Relaxed structures from a DFT study of an As dangling bond (backed by two Ga and one As) near the interface of Al2O3 on As-terminated GaAs(001)

They can include metastable forms and reference structures, such as a clean host or a free molecule. Learned potentials proposed many of the starting structures, and made any amorphous part.

A reaction's end (Al56As56Ga48H4O78), relaxed in r2SCAN:
242
Lattice="11.3358 0 0 0 11.3358 0 -0.0883 -0.3394 31.3893" pbc="T T T"
As 9.627 3.474 0.052
As 3.636 3.532 0.27
As 1.125 6.537 0.27
As 7.539 7.312 0.312
As 0.872 0.406 0.38
H 0.058 5.482 0.509
As 10.324 10.027 0.555
As 4.855 10.158 0.738
As 6.564 0.593 0.92
Ga 8.578 5.287 1.405
Ga 11.162 2.526 1.631
Ga 2.705 5.277 1.698
Ga 5.38 2.682 1.76
Ga 0.038 8.073 1.815
Ga 5.896 8.183 1.88
Ga 2.755 11.024 1.89
Ga 8.576 10.945 2.083
As 7.073 3.977 3.01
As 4.236 6.745 3.054
As 9.841 6.684 3.127
As 1.317 3.856 3.16
As 4.124 1.17 3.289
As 9.937 1.166 3.3
As 1.44 9.49 3.256
As 7.144 9.542 3.455
Ga 5.649 5.333 4.504
Ga 8.411 2.577 4.585
Ga 11.271 5.3 4.568
Ga 2.868 8.077 4.624
Ga 0.002 10.976 4.641
Ga 2.712 2.548 4.691
Ga 8.548 8.048 4.723
Ga 5.605 11.042 4.67
As 7.05 1.123 6.034
As 9.854 3.931 6.038
As 4.226 3.956 6.005
As 1.394 6.688 6.008
As 4.214 9.566 6.044
As 1.372 1.06 6.087
As 7.027 6.687 6.052
As 9.936 9.552 6.062
Ga 5.62 2.529 7.44
Ga 0.016 8.129 7.449
Ga 8.478 10.996 7.435
Ga 11.265 2.485 7.457
Ga 2.809 5.323 7.465
Ga 8.451 5.309 7.486
Ga 5.642 8.159 7.454
Ga 2.805 10.98 7.486
As 4.234 1.09 8.864
As 9.872 1.066 8.886
As 1.375 3.892 8.864
As 7.035 3.901 8.894
As 9.895 6.743 8.858
As 4.217 6.757 8.879
As 1.393 9.544 8.886
As 7.064 9.578 8.861
Ga 2.802 2.486 10.292
Ga 8.452 2.483 10.306
Ga 5.639 5.349 10.294
Ga 11.289 5.311 10.279
Ga 2.805 8.153 10.321
Ga 8.481 8.153 10.283
Ga 5.663 11.021 10.282
Ga 11.291 10.951 10.284
As 1.384 1.031 11.67
As 7.078 1.065 11.748
As 4.222 3.94 11.694
As 9.834 3.942 11.706
As 1.376 6.703 11.709
As 7.078 6.738 11.723
As 4.235 9.609 11.684
As 9.862 9.557 11.728
Ga 11.245 2.445 13.005
Ga 5.679 2.566 13.098
Ga 11.254 8.082 13.107
Ga 5.677 8.217 13.073
Ga 2.827 11.004 13.133
Ga 2.794 5.309 13.156
Ga 8.441 5.328 13.235
Ga 8.484 10.975 13.208
As 1.349 3.766 14.428
As 9.944 1.089 14.536
As 4.252 1.188 14.477
As 4.283 6.811 14.493
As 1.374 9.491 14.453
As 7.029 9.539 14.612
As 7.027 3.889 14.677
As 9.898 6.726 14.662
Ga 11.22 5.033 15.9
Ga 2.823 8.177 15.914
Ga 0.106 10.974 15.897
Ga 5.653 11.133 15.9
Ga 2.79 2.494 15.982
Ga 5.48 5.31 16.018
Ga 8.527 2.43 16.076
Ga 8.53 8.222 16.119
As 1.911 6.063 17.005
As 9.576 10.142 17.141
As 3.697 10.197 17.151
As 1.846 0.611 17.39
As 3.692 4.341 17.432
As 7.033 1.022 17.54
As 10.12 3.587 17.497
As 7.045 6.686 17.5
H 5.935 2.107 17.713
H 1.426 6.295 18.422
Al 8.698 5.21 18.585
Al 10.04 9.841 19.409
Al 4.243 10.26 19.498
O 9.739 6.113 19.685
Al 6.399 7.394 19.72
O 10.904 8.329 19.956
O 5.071 8.733 20.017
O 5.309 0.288 20.091
O 8.411 10.134 20.118
O 8.185 4.341 20.15
O 2.24 7.495 20.23
O 2.577 10.312 20.175
Al 7.269 0.127 20.28
O 2.727 1.988 20.261
Al 1.479 0.571 20.405
O 5.478 3.248 20.418
O 5.132 6.257 20.449
Al 1.194 9.074 20.391
O 0.063 10.654 20.41
O 8.255 1.603 20.558
Al 4.442 1.794 20.571
O 0.259 1.963 20.603
O 0.357 4.631 20.617
Al 3.946 7.552 20.704
Al 7.244 3.07 20.811
O 2.844 4.684 20.803
Al 1.549 5.913 20.776
O 7.75 7.745 20.789
Al 1.535 3.268 20.934
Al 9.889 4.759 20.918
Al 9.597 7.421 20.913
Al 4.594 4.698 21.131
Al 9.984 1.662 21.281
Al 7.876 9.24 21.856
O 9.696 3.271 22.064
O 9.611 8.905 22.147
O 7.206 10.922 22.114
O 9.742 6.057 22.168
O 1.069 9.056 22.168
O 1.773 0.618 22.279
O 4.399 1.699 22.343
O 3.77 7.715 22.44
Al 10.939 10.126 22.384
O 10.145 0.406 22.495
O 1.329 6.369 22.5
O 7.01 2.909 22.59
O 4.85 4.533 22.849
O 1.484 3.443 22.881
O 4.149 10.243 22.948
Al 3.405 0.388 23.017
Al 2.075 7.911 23.016
O 6.687 8.524 23.163
Al 4.945 8.808 23.264
Al 5.449 2.607 23.443
Al 8.571 3.064 23.415
Al 1.346 1.798 23.567
Al 7.514 0.226 23.746
Al 1.314 5.059 23.693
Al 9.54 5.937 23.892
O 8.638 1.55 24.231
O 11.211 10.336 24.189
O 6.015 0.94 24.363
O 8.497 4.513 24.366
Al 10.049 0.412 24.533
O 2.743 1.13 24.495
O 8.755 7.392 24.455
O -0.033 1.805 24.607
Al 4.605 5.06 24.584
O 11.104 5.37 24.641
O 2.762 5.607 24.582
O 8.659 10.416 24.558
O 2.064 8.483 24.673
Al 6.745 7.665 24.816
O 4.952 3.322 24.946
O 4.931 8.237 24.936
O 6.29 5.933 25.019
Al 9.12 8.89 25.338
Al 0.784 9.521 25.399
Al 7.506 4.894 25.837
Al 3.492 9.001 25.806
O 4.255 10.595 25.949
Al 5.617 0.367 25.997
Al 2.859 0.548 26.184
O 7.573 8.521 26.262
O 10.731 8.749 26.288
Al -0.016 1.99 26.388
Al 2.735 6.034 26.373
O 1.914 10.35 26.398
O 10.306 0.517 26.502
O 4.153 5.043 26.483
Al 10.827 5.122 26.473
O 8.998 5.626 26.608
Al 4.733 3.388 26.723
O 4.464 1.517 26.836
O 1.711 1.875 26.818
O 6.995 0.06 26.93
O 10.619 3.471 26.959
O 6.561 3.833 26.958
O 1.139 5.615 26.96
O 3.172 7.682 26.966
Al 7.711 8.401 27.989
Al 11.118 8.685 28.107
Al 10.332 0.318 28.274
O 3.763 3.155 28.421
Al 8.84 5.66 28.388
O 7.423 6.735 28.489
Al 6.946 0.138 28.647
Al 1.728 2.363 28.565
O 9.407 8.602 28.617
Al 4.448 1.399 28.745
O 11.205 1.775 28.726
Al 6.82 3.572 28.732
O 10.554 5.516 28.676
O 1.045 7.623 28.68
O 0.196 10.342 28.663
Al 2.966 7.71 28.76
O 8.49 4.022 28.874
Al 1.05 5.742 28.901
O 5.144 -0.238 28.993
O 6.241 1.931 28.989
O 8.806 0.013 29.114
O 2.664 0.891 29.065
Al 10.545 3.541 29.073
O 1.069 3.899 29.144
O 2.915 5.899 29.073
O 7.108 9.534 29.224
O 4.846 7.791 29.29
O 5.668 4.86 29.393
O 2.947 9.431 29.374
Al 3.909 4.491 29.631
Al 1.753 10.746 29.555
Al 6.109 6.57 29.741
Al 4.763 9.548 29.738
Al 8.801 9.726 29.96
H 6.854 0.419 30.853

A reaction's end (Al56As56Ga48H4O78), relaxed in r2SCAN:
242
Lattice="11.3358 0 0 0 11.3358 0 -0.0883 -0.3394 31.3893" pbc="T T T"
As 9.627 3.468 0.026
As 1.005 0.423 0.348
As 3.719 3.486 0.256
As 1.174 6.452 0.274
As 7.566 7.336 0.298
As 10.617 9.944 0.394
As 6.695 0.548 0.487
H 0.095 5.415 0.531
As 4.918 10.158 0.692
Ga 8.604 5.291 1.39
Ga 5.531 2.531 1.64
Ga 11.158 2.511 1.597
H 9.844 10.521 1.578
Ga 2.761 5.198 1.687
Ga 0.162 7.999 1.83
Ga 5.883 8.188 1.839
Ga 2.859 10.999 1.861
Ga 8.095 11.258 2.326
As 7.096 3.949 2.965
As 4.254 6.718 3.034
As 1.324 3.818 3.146
As 9.869 6.69 3.108
As 4.19 1.165 3.248
As 1.499 9.493 3.236
As 9.938 1.141 3.282
As 7.063 9.484 3.519
Ga 5.668 5.3 4.47
Ga 11.289 5.286 4.55
Ga 2.748 2.518 4.649
Ga 8.424 2.599 4.581
Ga 2.893 8.054 4.614
Ga 0.016 10.94 4.624
Ga 8.578 8.039 4.722
Ga 5.559 11.033 4.706
As 7.061 1.116 6.021
As 4.239 3.939 5.982
As 9.878 3.925 6.035
As 1.409 6.674 5.995
As 7.043 6.663 6.027
As 1.391 1.043 6.054
As 4.199 9.541 6.071
As 9.952 9.541 6.06
Ga 5.63 2.519 7.429
Ga 11.29 2.466 7.44
Ga 2.826 5.306 7.45
Ga 0.03 8.111 7.444
Ga 5.662 8.136 7.445
Ga 8.488 10.992 7.427
Ga 8.459 5.297 7.479
Ga 2.793 10.965 7.492
As 7.076 9.567 8.849
As 4.239 1.079 8.852
As 9.887 1.058 8.874
As 1.39 3.88 8.852
As 7.042 3.889 8.886
As 4.229 6.742 8.869
As 9.904 6.73 8.85
As 1.391 9.53 8.891
Ga 2.812 2.477 10.285
Ga 8.462 2.474 10.297
Ga 5.647 5.338 10.29
Ga 11.299 5.298 10.27
Ga 2.816 8.14 10.315
Ga 8.491 8.145 10.277
Ga 11.293 10.942 10.286
Ga 5.67 11.01 10.271
As 1.391 1.025 11.664
As 7.085 1.056 11.737
As 4.229 3.931 11.69
As 9.841 3.934 11.698
As 1.383 6.694 11.701
As 7.085 6.732 11.716
As 9.865 9.549 11.728
As 4.243 9.601 11.676
Ga 11.25 2.439 13.002
Ga 5.687 2.557 13.092
Ga 11.262 8.075 13.104
Ga 5.685 8.211 13.069
Ga 2.834 10.997 13.128
Ga 2.8 5.302 13.152
Ga 8.449 5.323 13.229
Ga 8.486 10.969 13.207
As 1.353 3.763 14.424
As 1.379 9.488 14.448
As 9.947 1.085 14.532
As 4.258 1.182 14.471
As 4.287 6.808 14.487
As 7.031 9.536 14.611
As 7.033 3.886 14.67
As 9.902 6.722 14.658
Ga 11.223 5.03 15.899
Ga 2.829 8.177 15.911
Ga 0.109 10.971 15.895
Ga 5.655 11.131 15.901
Ga 2.795 2.489 15.976
Ga 5.486 5.308 16.014
Ga 8.53 2.429 16.073
Ga 8.533 8.22 16.12
As 1.917 6.061 16.999
As 9.578 10.14 17.141
As 3.697 10.199 17.152
As 1.847 0.614 17.385
As 3.698 4.338 17.425
As 7.034 1.026 17.536
As 10.117 3.59 17.496
As 7.041 6.689 17.5
H 5.937 2.114 17.705
H 1.435 6.297 18.417
Al 8.693 5.213 18.588
Al 10.032 9.85 19.415
Al 4.234 10.27 19.503
O 9.732 6.119 19.687
Al 6.386 7.402 19.721
O 10.894 8.337 19.962
O 5.062 8.742 20.021
O 5.302 0.298 20.092
O 8.402 10.143 20.119
O 8.179 4.344 20.151
O 2.229 7.504 20.234
O 2.569 10.322 20.182
Al 7.261 0.135 20.286
O 2.717 1.993 20.271
Al 1.469 0.577 20.424
O 5.469 3.256 20.422
O 5.118 6.267 20.448
Al 1.183 9.084 20.399
O 0.056 10.662 20.41
O 8.247 1.61 20.565
Al 4.434 1.802 20.578
O 0.249 1.969 20.612
O 0.347 4.639 20.624
Al 3.935 7.564 20.712
Al 7.236 3.077 20.817
O 2.833 4.691 20.806
Al 1.539 5.922 20.782
O 7.738 7.753 20.788
Al 1.524 3.275 20.944
Al 9.88 4.765 20.924
Al 9.585 7.428 20.915
Al 4.585 4.708 21.132
Al 9.976 1.666 21.293
Al 7.863 9.246 21.861
O 9.687 3.278 22.07
O 9.597 8.91 22.149
O 7.196 10.93 22.118
O 9.729 6.066 22.17
O 1.058 9.067 22.176
O 1.761 0.627 22.295
O 4.395 1.707 22.35
O 3.757 7.728 22.448
Al 10.923 10.125 22.402
O 10.141 0.408 22.505
O 1.317 6.381 22.504
O 7.001 2.917 22.596
O 4.842 4.554 22.847
O 1.471 3.45 22.891
Al 3.397 0.4 23.027
Al 2.063 7.923 23.03
O 4.141 10.255 22.953
O 6.676 8.533 23.166
Al 4.934 8.82 23.272
Al 8.562 3.075 23.422
Al 5.445 2.608 23.454
Al 1.335 1.808 23.585
Al 1.304 5.069 23.695
Al 7.502 0.236 23.751
Al 9.53 5.953 23.895
O 8.629 1.56 24.233
O 11.178 10.318 24.211
O 6.009 0.949 24.382
O 8.487 4.527 24.366
Al 10.033 0.417 24.55
O 2.742 1.146 24.502
O 8.754 7.412 24.459
O -0.045 1.8 24.626
Al 4.6 5.08 24.579
O 11.095 5.383 24.64
O 2.752 5.625 24.579
O 8.637 10.428 24.567
O 2.05 8.5 24.685
Al 6.739 7.687 24.825
O 4.949 3.344 24.945
O 4.923 8.258 24.946
O 6.285 5.955 25.017
Al 9.118 8.907 25.346
Al 0.768 9.528 25.429
Al 7.497 4.915 25.835
Al 3.484 9.025 25.817
Al 5.623 0.385 26.03
O 4.255 10.615 25.97
Al 2.86 0.572 26.194
O 7.573 8.54 26.27
O 10.713 8.759 26.327
Al -0.037 1.988 26.415
Al 2.725 6.051 26.368
O 1.908 10.375 26.404
O 10.283 0.513 26.513
O 4.147 5.066 26.476
Al 10.819 5.138 26.469
O 8.993 5.642 26.603
Al 4.726 3.411 26.72
O 4.459 1.548 26.836
O 1.702 1.906 26.801
O 6.989 0.106 26.987
O 10.602 3.488 26.959
O 6.553 3.859 26.958
O 1.129 5.635 26.959
O 3.152 7.697 26.965
Al 7.71 8.432 27.999
Al 11.083 8.698 28.152
Al 10.303 0.311 28.29
O 3.735 3.186 28.41
Al 8.835 5.676 28.383
Al 1.735 2.395 28.541
O 7.426 6.755 28.482
Al 6.919 0.2 28.715
Al 4.436 1.434 28.75
O 11.189 1.782 28.693
Al 6.811 3.601 28.731
O 10.546 5.537 28.673
O 1.027 7.637 28.71
O 9.373 8.66 28.687
O 0.196 10.356 28.673
Al 2.967 7.719 28.76
O 8.484 4.04 28.873
Al 1.041 5.754 28.899
O 5.118 -0.198 28.995
O 2.659 0.915 29.02
O 6.215 1.979 29.004
Al 10.534 3.548 29.043
O 8.779 0.025 29.145
O 1.052 3.91 29.134
O 2.904 5.908 29.072
O 7.025 9.528 29.218
O 4.841 7.78 29.27
O 2.973 9.444 29.332
O 5.662 4.883 29.392
Al 1.788 10.757 29.497
Al 3.905 4.506 29.633
Al 6.113 6.588 29.729
Al 4.812 9.549 29.699
Al 8.67 9.779 30.053

A reaction's end (Al56As56Ga48H4O78), relaxed in HSE06:
242
Lattice="11.3358 0 0 0 11.3358 0 -0.0883 -0.3394 31.3893" pbc="T T T"
As 9.626 3.477 0.028
As 3.626 3.526 0.257
As 1.105 6.518 0.251
As 7.554 7.339 0.3
As 0.864 0.402 0.375
H 0.036 5.471 0.512
As 10.332 10.039 0.549
As 4.859 10.163 0.738
As 6.558 0.588 0.914
Ga 8.584 5.298 1.381
Ga 11.164 2.537 1.615
Ga 5.381 2.689 1.745
Ga 2.705 5.282 1.679
Ga 0.039 8.074 1.794
Ga 5.9 8.182 1.871
Ga 2.754 11.027 1.882
Ga 8.576 10.948 2.075
As 7.078 3.985 2.99
As 4.236 6.747 3.04
As 1.321 3.861 3.146
As 9.841 6.689 3.112
As 1.438 9.49 3.242
As 4.127 1.175 3.274
As 9.941 1.173 3.286
As 7.142 9.547 3.446
Ga 5.651 5.335 4.491
Ga 8.411 2.583 4.571
Ga 11.272 5.304 4.556
Ga 2.869 8.08 4.615
Ga 0.002 10.98 4.628
Ga 2.713 2.551 4.68
Ga 8.549 8.052 4.714
Ga 5.604 11.048 4.659
As 7.052 1.129 6.024
As 9.855 3.935 6.029
As 4.228 3.96 5.995
As 1.395 6.692 6
As 7.027 6.69 6.044
As 4.215 9.57 6.036
As 1.373 1.063 6.078
As 9.937 9.557 6.054
Ga 5.622 2.533 7.434
Ga 0.019 8.134 7.443
Ga 5.644 8.163 7.448
Ga 8.479 11.001 7.429
Ga 11.266 2.489 7.451
Ga 2.811 5.327 7.46
Ga 8.453 5.313 7.481
Ga 2.806 10.983 7.481
As 4.235 1.095 8.861
As 9.873 1.071 8.884
As 1.377 3.895 8.861
As 7.037 3.904 8.892
As 9.898 6.748 8.854
As 4.219 6.762 8.876
As 1.395 9.549 8.884
As 7.065 9.583 8.859
Ga 2.804 2.49 10.292
Ga 8.454 2.487 10.308
Ga 11.292 5.316 10.279
Ga 5.641 5.354 10.293
Ga 2.807 8.157 10.322
Ga 8.485 8.158 10.281
Ga 5.664 11.026 10.282
Ga 11.293 10.956 10.285
As 1.387 1.036 11.673
As 4.224 3.944 11.697
As 9.835 3.949 11.71
As 1.379 6.707 11.713
As 7.083 6.742 11.723
As 4.235 9.615 11.687
As 9.863 9.563 11.731
As 7.081 1.068 11.752
Ga 11.246 2.45 13.01
Ga 5.682 2.569 13.103
Ga 11.255 8.087 13.11
Ga 5.684 8.224 13.072
Ga 2.828 11.01 13.142
Ga 2.799 5.313 13.163
Ga 8.443 5.333 13.242
Ga 8.487 10.98 13.217
As 1.352 3.771 14.436
As 9.949 1.092 14.548
As 4.254 1.192 14.488
As 4.293 6.816 14.492
As 1.375 9.496 14.46
As 7.031 9.542 14.622
As 7.033 3.889 14.686
As 9.898 6.734 14.671
Ga 11.219 5.04 15.906
Ga 2.829 8.177 15.909
Ga 0.104 10.973 15.912
Ga 5.657 11.136 15.911
Ga 2.79 2.497 15.991
Ga 5.487 5.314 16.02
Ga 8.532 2.431 16.093
Ga 8.533 8.229 16.134
As 1.925 6.066 16.993
As 3.686 10.207 17.151
As 9.547 10.176 17.151
As 1.855 0.606 17.401
As 3.689 4.357 17.428
As 10.131 3.59 17.51
As 7.052 6.681 17.51
As 7.032 1.025 17.557
H 5.935 2.112 17.729
H 1.466 6.335 18.408
Al 8.703 5.206 18.596
Al 10.03 9.841 19.417
Al 4.231 10.254 19.499
O 9.737 6.11 19.701
Al 6.388 7.387 19.728
O 10.892 8.331 19.956
O 5.053 8.72 20.009
O 5.3 0.28 20.095
O 8.401 10.129 20.123
O 8.188 4.334 20.157
O 2.226 7.479 20.247
O 2.564 10.298 20.177
Al 7.267 0.127 20.281
O 2.724 1.982 20.272
Al 1.477 0.564 20.416
O 5.478 3.24 20.428
Al 1.181 9.067 20.401
O 0.057 10.649 20.421
O 5.121 6.251 20.461
O 8.257 1.598 20.565
Al 4.44 1.787 20.58
O 0.258 1.956 20.613
O 0.357 4.626 20.632
Al 3.935 7.545 20.709
Al 7.248 3.064 20.816
O 2.842 4.672 20.82
Al 1.55 5.899 20.806
O 7.739 7.745 20.794
Al 9.887 4.758 20.929
Al 9.587 7.42 20.922
Al 1.531 3.258 20.95
Al 4.592 4.689 21.14
Al 9.984 1.659 21.291
Al 7.871 9.24 21.856
O 9.692 3.267 22.067
O 9.602 8.902 22.146
O 7.206 10.92 22.115
O 9.739 6.055 22.179
O 1.056 9.045 22.174
O 1.776 0.616 22.286
O 4.4 1.695 22.35
O 3.766 7.719 22.442
Al 10.93 10.121 22.384
O 10.146 0.402 22.501
O 1.33 6.362 22.521
O 7.01 2.905 22.591
O 1.476 3.438 22.895
O 4.85 4.518 22.856
Al 3.406 0.388 23.024
Al 2.074 7.91 23.018
O 4.138 10.239 22.958
O 6.681 8.527 23.168
Al 4.941 8.81 23.271
Al 5.449 2.609 23.442
Al 8.567 3.061 23.416
Al 1.345 1.792 23.571
Al 7.518 0.226 23.744
Al 1.31 5.052 23.71
Al 9.538 5.931 23.904
O 8.641 1.548 24.228
O 11.203 10.326 24.188
O 6.02 0.935 24.362
O 8.489 4.508 24.364
Al 10.049 0.407 24.532
O 2.742 1.131 24.497
O 8.756 7.391 24.458
O -0.03 1.793 24.614
Al 4.606 5.051 24.589
O 2.764 5.595 24.588
O 8.66 10.417 24.559
O 11.1 5.361 24.654
O 2.062 8.479 24.672
Al 6.744 7.668 24.817
O 4.967 3.319 24.95
O 4.932 8.244 24.939
O 6.287 5.936 25.017
Al 9.122 8.89 25.333
Al 0.782 9.517 25.395
Al 7.498 4.894 25.831
Al 3.486 9.006 25.803
O 4.252 10.598 25.948
Al 5.613 0.368 25.994
Al 2.861 0.543 26.182
O 7.581 8.52 26.26
O 10.733 8.75 26.287
Al -0.013 1.978 26.393
Al 2.74 6.03 26.375
O 1.92 10.341 26.387
O 10.308 0.514 26.506
O 4.156 5.036 26.477
Al 10.827 5.115 26.493
O 8.992 5.611 26.599
Al 4.74 3.386 26.724
O 4.462 1.516 26.832
O 1.711 1.862 26.82
O 6.985 0.059 26.927
O 10.626 3.46 26.97
O 6.559 3.838 26.96
O 1.146 5.609 26.956
O 3.174 7.681 26.96
Al 7.722 8.403 27.985
Al 11.122 8.685 28.103
Al 10.335 0.312 28.274
O 3.78 3.156 28.413
Al 8.834 5.65 28.376
O 7.43 6.739 28.484
Al 6.945 0.132 28.64
Al 1.725 2.353 28.563
O 10.556 5.511 28.636
O 9.414 8.604 28.615
Al 4.453 1.4 28.738
O 11.212 1.766 28.725
Al 6.813 3.575 28.731
O 1.047 7.62 28.673
O 0.201 10.339 28.66
Al 2.966 7.709 28.752
O 8.479 4.026 28.877
Al 1.056 5.738 28.889
O 5.146 -0.237 28.996
O 6.242 1.931 28.983
O 8.807 0.012 29.108
O 2.669 0.892 29.066
Al 10.557 3.536 29.056
O 1.075 3.894 29.133
O 2.918 5.9 29.066
O 7.117 9.536 29.213
O 4.844 7.796 29.29
O 5.67 4.868 29.398
O 2.944 9.429 29.373
Al 3.912 4.492 29.623
Al 1.755 10.748 29.553
Al 6.114 6.579 29.736
Al 4.756 9.55 29.737
Al 8.803 9.727 29.953
H 6.847 0.416 30.848

A reaction's end (Al56As56Ga48H4O78), relaxed in HSE06:
242
Lattice="11.3358 0 0 0 11.3358 0 -0.0883 -0.3394 31.3893" pbc="T T T"
As 9.619 3.459 0.018
As 1.116 6.516 0.269
As 7.522 7.295 0.292
As 0.856 0.358 0.402
As 6.693 0.543 0.456
As 4.258 4.086 0.453
H 0.062 5.455 0.534
H 5.383 5.096 0.583
As 10.305 10.034 0.588
As 4.906 10.176 0.714
Ga 8.584 5.273 1.378
Ga 11.139 2.497 1.609
Ga 5.664 2.356 1.805
Ga 2.688 5.402 1.813
Ga 0.024 8.083 1.791
Ga 5.894 8.206 1.861
Ga 2.787 10.956 1.863
Ga 8.462 11.045 1.998
As 7.114 3.946 3.015
As 1.337 3.827 3.117
As 9.841 6.675 3.103
As 4.256 6.807 3.122
As 4.133 1.122 3.263
As 9.921 1.15 3.277
As 1.447 9.469 3.251
As 7.162 9.558 3.416
Ga 5.662 5.311 4.497
Ga 11.289 5.296 4.534
Ga 8.455 2.58 4.599
Ga 0.004 10.973 4.61
Ga 2.747 2.543 4.662
Ga 2.876 8.112 4.675
Ga 8.554 8.06 4.693
Ga 5.627 11.018 4.651
As 7.064 1.118 6.02
As 4.24 3.947 5.999
As 9.894 3.936 6.039
As 1.401 6.679 6.003
As 7.045 6.685 6.031
As 9.947 9.549 6.046
As 1.389 1.058 6.057
As 4.235 9.587 6.071
Ga 5.639 2.519 7.434
Ga 0.022 8.127 7.442
Ga 8.489 10.993 7.424
Ga 11.294 2.479 7.45
Ga 2.819 5.316 7.462
Ga 8.473 5.315 7.475
Ga 5.661 8.15 7.451
Ga 2.813 10.995 7.49
As 4.246 1.097 8.87
As 9.888 1.063 8.876
As 1.393 3.887 8.869
As 7.053 3.901 8.883
As 9.908 6.745 8.86
As 4.23 6.752 8.875
As 1.403 9.544 8.879
As 7.079 9.575 8.86
Ga 2.818 2.489 10.303
Ga 8.467 2.482 10.3
Ga 5.654 5.345 10.291
Ga 11.302 5.31 10.28
Ga 2.816 8.152 10.317
Ga 8.494 8.153 10.287
Ga 11.302 10.949 10.283
Ga 5.674 11.018 10.281
As 1.395 1.029 11.674
As 7.092 1.064 11.748
As 4.237 3.942 11.702
As 9.844 3.943 11.709
As 1.389 6.703 11.712
As 7.092 6.735 11.724
As 4.243 9.609 11.686
As 9.873 9.559 11.734
Ga 11.254 2.444 13.009
Ga 5.694 2.563 13.102
Ga 11.264 8.081 13.111
Ga 5.691 8.217 13.07
Ga 2.835 11.003 13.141
Ga 2.807 5.311 13.164
Ga 8.452 5.327 13.242
Ga 8.495 10.976 13.216
As 1.358 3.768 14.435
As 9.955 1.09 14.549
As 4.262 1.186 14.486
As 4.299 6.812 14.494
As 1.381 9.491 14.462
As 7.037 9.538 14.619
As 7.041 3.884 14.687
As 9.906 6.729 14.671
Ga 11.225 5.034 15.908
Ga 2.834 8.171 15.911
Ga 0.108 10.969 15.912
Ga 5.662 11.131 15.911
Ga 2.797 2.493 15.987
Ga 5.493 5.31 16.018
Ga 8.538 2.427 16.095
Ga 8.537 8.225 16.13
As 1.934 6.057 16.995
As 3.689 10.205 17.149
As 9.548 10.173 17.147
As 1.859 0.604 17.398
As 3.699 4.348 17.428
As 10.132 3.589 17.514
As 7.051 6.682 17.507
As 7.036 1.021 17.558
H 5.939 2.107 17.73
H 1.473 6.321 18.411
Al 8.699 5.206 18.592
Al 10.026 9.845 19.414
Al 4.229 10.257 19.496
O 9.731 6.114 19.696
Al 6.385 7.391 19.724
O 10.886 8.335 19.954
O 5.051 8.724 20.007
O 5.298 0.282 20.093
O 8.398 10.134 20.125
O 8.184 4.337 20.156
O 2.222 7.484 20.242
O 2.562 10.301 20.175
Al 7.264 0.131 20.279
O 2.724 1.984 20.275
Al 1.473 0.566 20.41
O 5.475 3.242 20.43
Al 1.175 9.072 20.396
O 0.054 10.652 20.414
O 5.116 6.254 20.452
O 8.254 1.602 20.567
Al 4.439 1.788 20.579
O 0.255 1.959 20.609
O 0.353 4.629 20.628
Al 3.931 7.549 20.704
Al 7.244 3.067 20.818
O 2.838 4.675 20.814
Al 1.547 5.902 20.797
O 7.733 7.749 20.793
Al 1.528 3.261 20.946
Al 9.883 4.761 20.924
Al 9.581 7.425 20.916
Al 4.589 4.694 21.137
Al 9.982 1.661 21.289
Al 7.865 9.244 21.857
O 9.689 3.27 22.065
O 9.596 8.905 22.146
O 7.2 10.925 22.118
O 9.734 6.061 22.171
O 1.05 9.049 22.168
O 1.768 0.616 22.282
O 4.407 1.685 22.35
O 3.762 7.721 22.437
Al 10.924 10.123 22.384
O 10.147 0.406 22.5
O 1.329 6.363 22.514
O 7.006 2.901 22.596
O 1.47 3.437 22.89
O 4.849 4.533 22.85
Al 3.398 0.387 23.016
Al 2.069 7.913 23.01
O 4.128 10.238 22.965
O 6.676 8.528 23.169
Al 4.935 8.809 23.271
Al 5.451 2.591 23.45
Al 8.567 3.063 23.414
Al 1.336 1.791 23.567
Al 7.516 0.231 23.746
Al 1.307 5.053 23.7
Al 9.531 5.939 23.894
O 8.644 1.552 24.227
O 11.193 10.322 24.19
O 6.03 0.937 24.397
O 8.484 4.516 24.356
Al 10.046 0.408 24.54
O 2.74 1.136 24.486
O 8.751 7.393 24.461
O -0.029 1.789 24.623
Al 4.594 5.053 24.58
O 11.093 5.361 24.639
O 2.757 5.591 24.59
O 8.651 10.424 24.564
O 2.05 8.472 24.663
Al 6.734 7.673 24.822
O 4.934 3.318 24.935
O 4.922 8.244 24.939
O 6.275 5.938 25.023
Al 9.116 8.895 25.334
Al 0.774 9.508 25.393
Al 7.496 4.896 25.824
Al 3.476 9.017 25.798
Al 5.637 0.365 26.043
O 4.266 10.603 25.952
Al 2.868 0.535 26.158
O 7.572 8.535 26.255
O 10.722 8.755 26.293
Al -0.018 1.966 26.405
Al 2.723 6.03 26.374
O 1.934 10.331 26.363
O 10.296 0.508 26.508
O 4.13 5.02 26.492
Al 10.816 5.108 26.466
O 8.993 5.606 26.599
Al 4.733 3.374 26.704
O 4.445 1.524 26.836
O 1.712 1.831 26.825
O 6.554 3.816 26.924
O 3.15 7.685 26.946
O 6.977 0.096 27.031
O 10.633 3.461 26.963
O 1.123 5.612 26.952
Al 7.72 8.437 27.984
Al 11.099 8.707 28.116
Al 10.312 0.314 28.282
O 3.706 3.14 28.439
Al 8.826 5.657 28.377
Al 1.72 2.361 28.549
O 7.434 6.762 28.466
O 9.398 8.64 28.631
Al 4.428 1.392 28.733
O 11.203 1.775 28.708
Al 6.796 3.58 28.7
O 10.541 5.499 28.668
O 1.017 7.625 28.673
Al 2.934 7.733 28.734
O 0.202 10.359 28.654
Al 6.911 0.152 28.767
O 8.455 4.034 28.871
Al 1.027 5.747 28.882
O 5.09 -0.241 28.978
O 6.173 1.97 29.005
O 2.883 5.921 29.031
O 8.806 0.023 29.14
Al 10.553 3.539 29.065
O 2.65 0.936 29.161
O 1.078 3.895 29.155
O 7.086 9.528 29.225
O 5.643 4.902 29.283
O 4.813 7.796 29.261
O 2.914 9.441 29.36
Al 3.896 4.542 29.518
Al 1.734 10.759 29.578
Al 6.101 6.6 29.694
Al 4.729 9.546 29.736
Al 8.755 9.756 29.996
